Relaxed surfaces of NbV5In2 (P-4m2)

Miller indices refer to the conventional cell with roughly a = 5.1 Å, c = 5.1 Å. A slab's termination, or an adsorbate's site, needn't be the most stable one. Unless it was free, the lattice is the bulk crystal's, which may come from another functional.

A (100) slab (12 In, 6 Nb and 30 V atoms, net moment 8.9 μB), relaxed in r2SCAN with the first 18 atoms held:
48
Lattice="7.1805 0 0 0.0078 7.2326 0 0 0 30.0695" pbc="T T F"
V 2.847 1.081 12.486
V 6.441 4.697 12.486
V 5.603 0.102 13.713
V 2.017 3.718 13.713
V 0.231 1.868 13.826
In 4.729 2.772 13.764
V 3.825 5.484 13.826
In 1.143 6.388 13.764
V 2.856 1.011 15.059
V 6.45 4.628 15.059
Nb 0.266 0.16 16.336
V 5.616 1.931 16.285
In 1.099 2.905 16.317
Nb 3.86 3.776 16.336
V 2.029 5.547 16.285
In 4.693 6.521 16.317
V 2.972 1.153 17.583
V 6.566 4.77 17.583
V 6.336 4.657 7.574
In 4.447 2.693 8.416
In 1.081 6.511 8.381
V 5.511 0.06 8.83
V 3.737 5.42 8.849
V 7.174 1.947 8.855
V 1.817 3.816 8.861
V 6.331 4.551 9.926
V 2.732 0.946 9.957
V 5.469 1.851 11.091
V 1.884 5.479 11.106
Nb 0.162 0.076 11.179
Nb 3.728 3.685 11.197
In 0.962 2.825 11.3
In 4.558 6.442 11.293
In 4.888 2.823 18.79
In 1.279 6.443 18.812
V 5.743 0.142 18.87
V 2.175 3.765 18.95
V 3.972 5.503 18.941
V 0.373 1.915 18.976
V 2.975 1.096 20.196
V 6.557 4.684 20.15
V 5.62 1.833 21.218
Nb 3.793 3.639 21.241
Nb 0.413 0.188 21.334
V 2.129 5.643 21.263
In 4.842 6.404 21.615
In 1.018 3.023 21.701
V 2.914 1.01 22.48

A (100) slab (6 In, 3 Nb and 15 V atoms, net moment 3.8 μB), relaxed in r2SCAN with the first 8 atoms held:
24
Lattice="5.0931 0 0 -0.0369 5.0984 0 0 0 28.8229" pbc="T T F"
V 1.237 2.782 12.486
V 3.873 4.05 13.713
In 1.399 0.211 13.764
V 3.93 1.48 13.826
V 1.293 2.74 15.059
V 2.62 0.249 16.285
Nb 0.074 0.302 16.336
In 3.805 2.826 16.317
V 1.038 2.688 7.499
In 1.245 0.116 8.482
V 3.79 1.438 8.777
V 3.726 3.92 8.794
V 1.276 2.64 9.891
V 2.566 0.093 11.127
Nb 0.033 0.134 11.223
In 3.771 2.663 11.276
V 1.277 2.927 17.584
In 1.454 0.37 18.798
V 3.962 4.198 18.867
V 4.013 1.634 19.002
V 1.286 2.912 20.206
V 2.774 0.415 21.127
Nb 0.21 0.457 21.34
In 3.81 2.981 21.631

A (001) slab (6 In, 3 Nb and 15 V atoms, net moment 3.9 μB), relaxed in r2SCAN with the first 8 atoms held:
24
Lattice="5.0986 0 0 -0.14 5.0966 0 0 0 28.8557" pbc="T T F"
In -0.005 2.618 12.483
V 2.524 1.323 12.58
V 2.567 3.896 12.617
Nb 0.095 0.055 13.827
V 1.282 2.575 15.037
V 3.853 2.688 15.073
In 2.629 0.085 15.17
V 0.06 0.125 16.373
In 0.05 2.526 7.148
V 2.59 1.37 7.741
V 2.597 3.821 7.685
Nb -0.059 5.06 8.61
V 1.255 2.514 9.925
V 3.872 2.673 9.906
In 2.612 0.035 10.13
V 0.048 0.094 11.256
In 0.023 2.661 17.537
V 2.555 1.376 17.684
V 2.591 3.945 17.784
Nb 0.093 0.086 19.029
V 1.295 2.664 19.995
V 3.903 2.764 20.05
In 2.63 0.162 20.483
V 0.069 0.795 21.46

A (210) slab (20 In, 10 Nb and 50 V atoms, net moment 9.3 μB), relaxed in r2SCAN with the first 22 atoms held:
80
Lattice="5.0931 0 0 -0.0737 23.0504 0 0 0 26.0527" pbc="T T F"
V 3.873 6.989 11.276
V 3.837 18.514 11.276
In 3.805 0.09 11.899
In 3.768 11.615 11.899
V 3.93 4.733 12.515
V 3.893 16.258 12.515
V 1.274 0.737 12.992
In 1.399 3.568 13.02
V 2.583 9.29 13.01
Nb 0.037 9.36 13.033
V 1.237 12.262 12.992
In 1.362 15.093 13.02
V 2.547 20.815 13.01
Nb 0 20.885 13.033
V 1.293 6.409 13.064
V 1.256 17.935 13.064
V 3.91 2.416 13.531
V 3.873 13.941 13.531
In 3.805 7.042 14.154
In 3.768 18.567 14.154
V 3.966 0.16 14.769
V 3.93 11.685 14.769
In 3.47 20.79 7.372
In 1.255 1.014 8.246
In 1.323 12.497 8.234
V 3.803 2.282 8.275
V 3.854 13.743 8.328
Nb 0.034 18.652 8.491
Nb 5.001 7.225 8.643
V 1.495 9.721 8.584
V 0.912 21.275 8.617
V 1.293 3.905 8.668
V 2.46 6.965 8.746
V 1.358 15.366 8.703
V 2.575 18.518 8.776
V 3.799 -0.002 9.083
V 3.872 11.468 9.089
In 3.82 4.731 9.548
In 3.883 16.239 9.543
V 3.888 9.289 10.234
V 3.93 20.858 10.217
V 2.588 2.325 10.634
V 2.603 13.862 10.623
Nb 0.055 2.405 10.683
V 1.266 5.341 10.701
Nb 0.073 13.881 10.699
V 1.316 16.854 10.705
V 1.264 10.962 10.779
In 1.326 19.685 10.843
V 1.215 22.532 10.77
In 1.341 8.156 10.877
In 1.394 10.519 15.198
In 1.346 22.044 15.164
V 1.311 1.804 15.337
V 2.635 4.745 15.348
V 1.276 7.705 15.25
V 1.282 13.357 15.331
V 1.253 19.236 15.293
Nb 0.057 4.76 15.397
Nb 0.052 16.3 15.366
V 2.582 16.332 15.414
V 3.915 9.377 15.762
V 3.83 20.924 15.838
In 3.852 2.363 16.505
In 3.817 13.943 16.466
V 3.863 7.173 16.964
V 3.847 18.705 16.968
V 2.385 0.178 17.394
V 1.31 3.171 17.42
V 2.547 11.632 17.379
V 1.301 14.766 17.381
Nb 4.925 22.863 17.381
V 1.198 8.949 17.499
Nb 0.149 11.654 17.485
V 1.469 20.481 17.462
V 3.824 4.841 17.74
V 3.85 16.42 17.729
In 1.316 6.135 17.773
In 1.313 17.673 17.825
In 3.729 9.434 18.66

A (102) slab (10 In, 5 Nb and 25 V atoms, net moment 1.8 μB), relaxed in r2SCAN with the first 16 atoms held:
40
Lattice="5.0986 0 0 0.3168 11.3609 0 0 0 25.6292" pbc="T T F"
V 2.685 3.923 10.861
In 2.757 8.46 11.385
V 2.502 1.651 11.959
V 5.186 3.401 12.577
V 1.393 6.275 12.59
Nb 5.291 9.036 12.6
In 5.074 0.568 12.652
V 3.964 6.19 12.673
V 2.861 10.728 13.146
In 2.617 3.904 13.67
V 2.679 8.456 14.244
V 1.253 1.719 14.874
Nb 5.151 4.48 14.884
In 5.251 7.373 14.937
V 5.362 10.206 14.861
V 3.824 1.634 14.958
In 5.3 9.45 7.709
V 2.763 10.638 7.885
Nb 5.27 6.581 8.045
V 5.032 0.809 8.22
V 1.34 4.137 8.242
V 4.037 3.97 8.282
V 2.731 8.335 8.62
In 2.488 1.719 9.021
V 2.626 6.19 9.619
V 1.455 10.745 10.122
V 5.317 7.959 10.206
V 4.105 10.743 10.16
Nb 5.036 2.265 10.293
In 5.207 5.173 10.472
V 2.723 6.182 15.462
In 2.787 10.693 15.936
V 2.566 3.975 16.464
Nb 4.997 0.064 16.993
V 1.3 8.635 17.036
V 3.936 8.414 17.085
V 4.913 5.777 17.165
V 2.555 1.691 17.324
In 5.108 2.926 17.392
In 2.331 6.338 18.285

A (211) slab (10 In, 5 Nb and 25 V atoms, net moment 6.2 μB), relaxed in r2SCAN with the first 12 atoms held:
40
Lattice="7.1805 0 0 0.1333 8.9073 0 0 0 24.2076" pbc="T T F"
V 5.49 4.422 10.522
V 3.825 8.905 10.61
V 2.017 7.392 11.528
Nb 0.141 3 11.578
V 2.847 4.527 12.032
V 6.317 0.001 12.112
In 4.56 2.273 12.06
In 4.729 6.645 12.112
V 1.896 1.457 12.591
V 0.231 5.939 12.679
Nb 3.727 0.034 13.647
V 5.603 4.426 13.597
V 1.962 4.507 7.596
Nb 7.149 8.86 7.674
In 4.702 3.588 7.832
In 4.414 8.12 7.752
V 2.618 1.583 7.983
V 6.442 5.978 8.004
V 1.777 7.441 8.556
V 0.204 2.96 8.671
V 5.493 1.393 9.418
Nb 3.716 5.913 9.486
V 6.406 7.513 9.906
V 2.775 2.959 10.003
In 1.015 0.702 10.113
In 0.965 5.26 10.074
In 1.106 8.186 14.042
V 6.404 1.586 14.141
In 1.11 3.713 14.094
V 2.902 5.912 14.26
V 3.77 3.049 14.685
V 5.635 7.391 14.667
V 1.843 1.463 15.501
Nb 0.374 5.975 15.663
V 2.977 7.544 16.074
V 6.628 2.931 16.215
In 4.845 5.268 16.34
In 4.535 0.97 16.377
V 2.224 4.311 16.504
V 7.295 8.902 16.523

A (112) slab (12 In, 6 Nb and 30 V atoms, net moment 6.3 μB), relaxed in r2SCAN with the first 16 atoms held:
48
Lattice="7.3088 0 0 0 8.7035 0 0 0 26.2063" pbc="T T F"
V 6.422 0.011 11.551
V 4.532 4.419 11.621
In 1.829 3.655 12.007
V 3.699 1.523 12.063
Nb 7.279 5.874 12.063
In 1.829 8.094 12.119
V 4.532 7.33 12.505
V 6.422 3.034 12.575
V 2.768 5.832 13.631
V 0.877 1.536 13.701
In 5.484 0.772 14.088
Nb 3.625 2.991 14.143
V 0.044 7.343 14.143
In 5.484 5.211 14.199
V 0.877 4.447 14.585
V 2.768 0.151 14.655
In 1.724 0.466 7.622
V 4.372 1.536 7.663
V 6.676 5.944 7.677
In 1.993 5.013 7.762
V 3.792 7.178 7.916
Nb 0.041 2.789 8.008
V 6.354 0.113 8.528
V 4.667 4.425 8.471
V 2.732 2.853 9.415
V 0.886 7.24 9.526
V 0.055 4.427 9.824
Nb 3.589 0.08 9.886
In 5.46 6.571 10.024
In 5.491 2.289 10.1
V 0.886 1.499 10.325
V 2.775 5.881 10.436
V 6.429 2.984 15.77
V 4.54 7.367 15.881
In 1.837 6.577 16.106
In 1.806 2.294 16.183
Nb 7.244 0.082 16.321
V 3.709 4.439 16.383
V 4.54 1.625 16.68
V 6.387 6.012 16.791
V 2.699 0.049 17.679
V 1.013 4.44 17.735
Nb 3.696 6.077 18.199
V 0.138 1.688 18.29
In 5.648 3.852 18.445
V 3.022 2.922 18.53
V 0.717 7.329 18.543
In 5.379 8.4 18.584

A (201) slab (20 In, 10 Nb and 50 V atoms, net moment 12.1 μB), relaxed in r2SCAN with the first 22 atoms held:
80
Lattice="5.0986 0 0 0.4272 22.7118 0 0 0 26.2085" pbc="T T F"
Nb 4.974 2.289 11.38
Nb 5.188 13.645 11.38
In 5.111 9.178 11.961
In 5.325 20.534 11.961
V 5.046 4.587 12.477
V 5.259 15.943 12.477
V 1.076 0.081 13.039
V 2.362 2.819 13.042
In 2.477 5.648 13.045
V 1.29 11.437 13.039
V 2.576 14.175 13.042
In 2.691 17.004 13.045
V 2.581 8.519 13.08
V 2.795 19.875 13.08
V 3.647 0.064 13.156
V 3.861 11.42 13.156
Nb 5.011 6.84 13.666
Nb 5.225 18.196 13.666
In 4.934 2.374 14.247
In 5.148 13.73 14.247
V 5.082 9.138 14.763
V 5.296 20.494 14.763
In 4.82 0.182 7.316
V 0.353 18.123 8.141
V 5.223 6.852 8.193
In 2.667 8.058 8.181
In 2.902 19.365 8.221
V 2.542 5.226 8.62
V 2.638 10.932 8.59
V 2.767 16.512 8.591
V 2.766 22.228 8.558
V 1.149 2.184 8.679
V 3.663 2.342 8.72
V 1.402 13.477 8.665
V 3.836 13.679 8.746
Nb 5.2 9.16 9.093
Nb 5.45 20.458 9.078
In 5.102 4.561 9.612
In 5.324 15.882 9.6
V 5.007 0.039 10.149
V 5.222 11.418 10.13
V 1.277 6.894 10.646
V 1.476 18.23 10.648
V 2.537 9.622 10.711
V 2.756 20.968 10.697
V 2.553 3.993 10.792
V 3.846 6.882 10.81
V 2.767 15.331 10.786
V 4.054 18.195 10.826
In 2.447 1.066 10.854
In 2.653 12.418 10.881
In 2.519 10.239 15.238
In 2.745 21.622 15.214
V 2.449 7.363 15.345
V 2.656 18.738 15.347
V 2.4 1.767 15.412
V 1.098 4.591 15.438
V 2.605 13.103 15.391
V 3.682 4.614 15.521
V 1.301 15.94 15.45
V 3.907 15.979 15.528
Nb 4.868 0.048 16.048
Nb 5.076 11.412 16.028
In 5.012 6.97 16.581
In 5.208 18.308 16.579
V 4.92 2.298 17.037
V 5.203 13.657 17.019
V 1.483 20.522 17.369
V 2.31 0.46 17.544
V 2.478 6.138 17.522
V 1.216 9.231 17.472
V 3.761 9.263 17.509
V 2.689 17.492 17.491
V 3.936 20.62 17.487
V 2.39 11.834 17.557
Nb 4.952 4.503 17.861
In 2.659 14.602 17.878
Nb 5.216 15.871 17.917
In 2.398 3.242 17.977
In 4.983 11.386 18.912
